Relaxed structures from a DFT study of an interstitial N2 molecule in amorphous In-Ga oxide (In:Ga = 1:1)

They can include metastable forms and reference structures, such as a clean host or a free molecule. Learned potentials proposed many of the starting structures, and made any amorphous part.

A periodic cell (Ga36In36N2O108), relaxed in r2SCAN:
182
Lattice="13.1439 0 0 0 13.1439 0 0 0 13.1439" pbc="T T T"
In 10.329 7.42 0.137
O 3.747 12.785 0.128
O 5.642 7.528 0.153
O 0.073 4.072 0.378
Ga 12.719 9.96 0.415
O 12.669 0.912 0.503
Ga 5.238 3.513 0.514
In 2.694 10.738 0.45
Ga 7.971 0.395 0.63
O 9.371 5.503 0.567
In 7.349 6.374 0.65
O 12.031 6.371 0.736
In 8.057 10.148 0.909
O 11.375 11.437 0.927
Ga 8.175 3.242 1.077
In 11.247 4.206 1.118
O 6.765 4.418 1.053
O 8.638 8.125 1.1
O 0.879 11.229 1.301
In 0.903 2.371 1.356
O 3.339 7.696 1.385
O 7.304 1.736 1.726
In 3.733 0.839 1.804
O 7.905 12.088 1.801
Ga 11.957 12.976 1.836
O 9.75 3.068 1.927
O 4.645 2.707 2.004
In 5.238 8.562 1.988
O 12.417 9.05 2.024
O 4.163 10.591 2.136
O 1.86 0.831 2.543
O 10.314 0.436 2.588
O 6.641 6.933 2.613
O 12.269 2.668 2.713
O 6.849 9.69 2.71
In 12.222 7.17 2.764
O 1.846 3.576 2.864
O 5.276 0.35 3.095
O 9.544 10.009 3.116
In 6.076 11.632 3.068
O 11.422 5.203 3.238
In 0.249 10.502 3.165
Ga 6.048 2.118 3.309
O 4.131 5.451 3.253
O 0.841 6.274 3.31
In 2.697 7.117 3.301
In 8.413 8.09 3.339
Ga 10.561 2.14 3.425
O 12.722 12.475 3.449
O 1.952 9.238 3.641
In 9.331 12.029 3.557
O 6.772 3.896 3.694
Ga 5.983 5.548 3.653
Ga 3.337 3.892 3.841
In 0.145 4.264 3.813
Ga 3.558 10.231 3.87
O 10.497 7.512 3.973
O 4.392 8.375 4.008
In 1.261 0.22 4.417
Ga 10.077 5.503 4.514
O 8.317 6.044 4.487
O 4.533 2.69 4.565
O 9.609 3.522 4.603
O 2.498 11.632 4.735
O 7.281 1.731 4.846
O 7.484 11.995 4.785
In 10.582 9.476 4.945
O 12.686 9.644 4.947
O 5.057 10.845 4.884
O 10.853 1.348 5.167
Ga 7.833 3.504 5.177
O 10.398 11.583 5.314
O 5.744 6.13 5.399
O 8.324 8.725 5.375
O 2.432 4.402 5.488
O 12.762 3.413 5.61
N 13.103 6.196 5.719
O 2.698 7.349 5.67
Ga 4.591 7.535 5.748
In 1.429 9.292 5.692
In 6.865 10.165 5.838
Ga 6.964 0.296 5.891
O 2.203 1.457 5.913
N 12.337 6.93 5.992
Ga 11.409 12.947 5.982
Ga 4.028 1.821 6.066
O 5.121 0.346 6.234
O 0.12 12.941 6.168
O 10.361 5.205 6.348
In 7.547 6.805 6.284
In 10.88 3.05 6.467
In 3.801 11.818 6.493
Ga 2.433 5.82 6.692
O 5.898 8.412 6.705
In 1.242 3.22 6.829
O 7.289 4.278 6.867
O 10.702 9.055 7.032
O 2.755 10.095 7.05
O 9.157 2.3 7.507
O 4.046 5.991 7.535
O 0.803 8.417 7.453
O 7.739 13.088 7.55
Ga 1.003 0.309 7.717
O 4.094 2.643 7.731
O 10.973 0.083 7.801
O 1.136 5.141 7.798
O 7.729 10.091 7.78
O 5.375 11.232 7.761
Ga 12.243 8.643 7.923
In 5.308 4.386 7.991
O 8.68 7.179 8.034
Ga 9.164 9.029 8.005
O 2.854 13.062 8.137
In 10.513 5.627 8.316
O 0.625 2.001 8.381
Ga 9.3 0.575 8.49
Ga 8.177 3.506 8.459
O 11.564 3.767 8.489
Ga 2.338 8.912 8.473
In 5.852 9.408 8.687
Ga 6.421 12.421 8.689
O 12.011 6.95 8.831
O 4.077 8.423 8.851
O 0.407 12.24 8.949
Ga 3.958 1.216 9.134
O 5.985 6.133 9.306
In 11.573 11.8 9.33
O 5.78 0.852 9.353
O 12.002 9.732 9.37
O 6.627 3.393 9.463
O 8.981 4.851 9.477
Ga 0.555 5.904 9.459
Ga 4.019 6.657 9.468
O 2.03 7.062 9.47
O 9.49 12.037 9.605
Ga 12.679 2.883 9.665
O 9.241 9.114 9.875
O 3.86 4.824 10.034
O 1.785 9.768 9.973
In 2.139 11.751 10.015
O 8.954 1.612 10.083
In 7.849 7.079 10.061
O 6.722 11.337 10.175
O 0.61 4.249 10.445
O 2.991 2.054 10.457
O 6.529 8.659 10.53
Ga 8.471 10.745 10.456
In 11.363 8.243 10.646
O 3.887 12.743 10.63
O 11.93 1.549 10.761
In 6.957 1.72 10.956
In 5.733 4.703 11.012
O 9.865 6.853 11.219
O 13.041 6.851 11.184
In 1.826 8.113 11.338
O 3.922 7.492 11.419
O 11.823 12.018 11.429
In 2.578 3.911 11.475
Ga 10.081 1.93 11.626
In 9.27 4.774 11.633
O 1.399 12.93 11.641
O 7.375 5.8 11.71
Ga 12.845 0.355 11.889
Ga 2.938 0.817 11.899
Ga 5.306 8.832 11.945
In 5.371 11.827 11.942
O 5.483 2.797 11.979
O 3.933 10.185 11.977
O 10.872 3.577 12.09
O 8.355 2.856 12.344
O 8.986 10.812 12.257
O 6.797 0.156 12.374
O 2.018 5.938 12.473
O 11.371 9.086 12.535
Ga 10.408 11.902 12.577
Ga 0.211 5.71 12.688
O 9.658 0.475 12.816
O 4.356 4.898 12.816
O 1.194 9.352 12.796
O 2.501 2.297 13.034
O 6.259 10.175 13.012
Ga 3.743 6.595 13.107

A periodic cell (Ga36In36N2O108), relaxed in HSE06:
182
Lattice="13.1439 0 0 0 13.1439 0 0 0 13.1439" pbc="T T T"
In 10.32 7.423 0.13
O 3.725 12.802 0.125
O 5.659 7.562 0.161
O 0.043 4.09 0.396
Ga 12.738 9.943 0.422
O 12.693 0.911 0.513
Ga 5.262 3.525 0.518
In 2.709 10.724 0.454
Ga 7.958 0.38 0.626
O 9.37 5.522 0.557
In 7.343 6.375 0.652
O 12.024 6.391 0.742
In 8.025 10.142 0.868
O 11.416 11.441 0.907
Ga 8.187 3.224 1.071
In 11.228 4.221 1.11
O 6.794 4.416 1.068
O 8.64 8.136 1.096
O 0.915 11.191 1.314
In 0.907 2.395 1.358
O 3.349 7.659 1.404
O 7.323 1.726 1.729
In 3.738 0.823 1.811
O 7.919 12.067 1.79
Ga 11.98 12.971 1.838
O 9.758 3.072 1.93
O 4.66 2.679 1.976
In 5.233 8.535 2.008
O 12.44 9.045 2.033
O 4.167 10.565 2.135
O 10.344 0.419 2.609
O 1.881 0.885 2.565
O 6.646 6.926 2.616
O 12.272 2.676 2.715
O 6.847 9.685 2.671
In 12.208 7.174 2.768
O 1.833 3.618 2.862
O 5.297 0.325 3.059
O 9.556 10.005 3.148
In 6.091 11.614 3.069
O 11.405 5.213 3.236
In 0.262 10.49 3.17
Ga 6.039 2.107 3.302
O 4.125 5.45 3.301
O 0.823 6.297 3.338
In 2.689 7.104 3.305
In 8.43 8.105 3.326
Ga 10.574 2.137 3.421
O 12.77 12.462 3.43
In 9.338 12.016 3.549
O 6.739 3.89 3.722
Ga 5.984 5.553 3.67
O 1.961 9.242 3.67
In 0.121 4.274 3.794
Ga 3.319 3.888 3.86
Ga 3.561 10.24 3.871
O 10.501 7.523 3.979
O 4.378 8.368 4.004
In 1.28 0.216 4.415
O 4.493 2.644 4.536
Ga 10.064 5.497 4.518
O 8.319 6.063 4.485
O 9.589 3.522 4.608
O 2.544 11.667 4.723
O 7.26 1.72 4.844
O 7.49 11.989 4.78
O 12.694 9.64 4.947
O 5.076 10.827 4.876
In 10.596 9.483 4.954
O 10.864 1.366 5.17
Ga 7.815 3.484 5.183
O 10.419 11.593 5.294
O 5.762 6.153 5.41
O 8.306 8.73 5.354
O 2.444 4.376 5.516
O 12.74 3.457 5.597
N 13.094 6.207 5.742
O 2.714 7.328 5.696
Ga 4.598 7.55 5.731
In 1.418 9.241 5.696
In 6.872 10.167 5.834
Ga 6.948 0.285 5.885
O 2.185 1.465 5.927
N 12.328 6.931 6.012
Ga 11.408 12.959 5.981
Ga 4.013 1.812 6.067
O 5.106 0.331 6.217
O 0.118 12.959 6.151
In 7.556 6.849 6.263
O 10.344 5.207 6.354
In 10.866 3.063 6.457
In 3.805 11.803 6.492
Ga 2.464 5.792 6.71
O 5.889 8.43 6.695
In 1.199 3.229 6.815
O 7.273 4.229 6.874
O 10.689 9.057 7.042
O 2.758 10.074 7.011
O 9.18 2.299 7.531
O 0.787 8.438 7.473
O 7.723 13.1 7.548
O 4.061 5.939 7.563
Ga 1.006 0.315 7.698
O 4.14 2.619 7.73
O 10.963 0.062 7.797
O 1.145 5.14 7.8
O 7.715 10.088 7.765
O 5.358 11.234 7.781
Ga 12.225 8.643 7.941
In 5.331 4.36 8.005
O 8.648 7.187 8.031
Ga 9.15 9.032 8.018
O 2.85 13.06 8.132
In 10.521 5.616 8.316
O 0.618 2.003 8.365
Ga 9.297 0.567 8.491
Ga 8.182 3.503 8.461
O 11.575 3.771 8.468
Ga 2.349 8.918 8.458
In 5.839 9.406 8.671
Ga 6.422 12.418 8.692
O 12 6.945 8.844
O 4.077 8.401 8.832
O 0.398 12.236 8.919
Ga 3.962 1.21 9.131
O 5.982 6.111 9.327
In 11.573 11.799 9.328
O 5.775 0.833 9.38
O 11.975 9.725 9.387
O 6.641 3.39 9.474
O 8.997 4.847 9.473
Ga 0.569 5.899 9.462
Ga 4.023 6.641 9.463
O 2.032 7.066 9.472
O 9.493 12.021 9.584
Ga 12.678 2.887 9.65
O 9.209 9.111 9.878
O 1.818 9.788 9.956
In 2.114 11.774 10.003
O 8.945 1.587 10.095
O 3.857 4.829 10.074
In 7.83 7.086 10.059
O 6.731 11.341 10.174
O 0.61 4.245 10.429
O 3.014 2.054 10.456
O 6.492 8.646 10.503
Ga 8.475 10.753 10.461
O 3.862 12.732 10.633
In 11.379 8.226 10.662
O 11.926 1.586 10.772
In 6.954 1.721 10.961
In 5.736 4.705 11.022
O 9.867 6.862 11.219
O 13.065 6.854 11.191
In 1.836 8.138 11.314
O 3.904 7.506 11.437
O 11.803 12.062 11.411
In 2.564 3.905 11.464
Ga 10.065 1.938 11.629
In 9.262 4.789 11.633
O 1.377 12.96 11.606
O 7.379 5.811 11.71
Ga 12.833 0.385 11.89
Ga 2.919 0.824 11.896
Ga 5.304 8.842 11.945
In 5.356 11.841 11.918
O 5.508 2.816 11.985
O 3.935 10.19 11.996
O 10.843 3.586 12.1
O 8.354 2.861 12.34
O 9.006 10.815 12.256
O 6.78 0.161 12.374
O 2.025 5.888 12.488
O 11.387 9.068 12.541
Ga 10.416 11.913 12.585
Ga 0.217 5.726 12.71
O 9.649 0.477 12.823
O 4.407 4.925 12.834
O 1.202 9.348 12.78
O 6.274 10.206 12.947
O 2.459 2.319 13.002
Ga 3.727 6.589 13.102
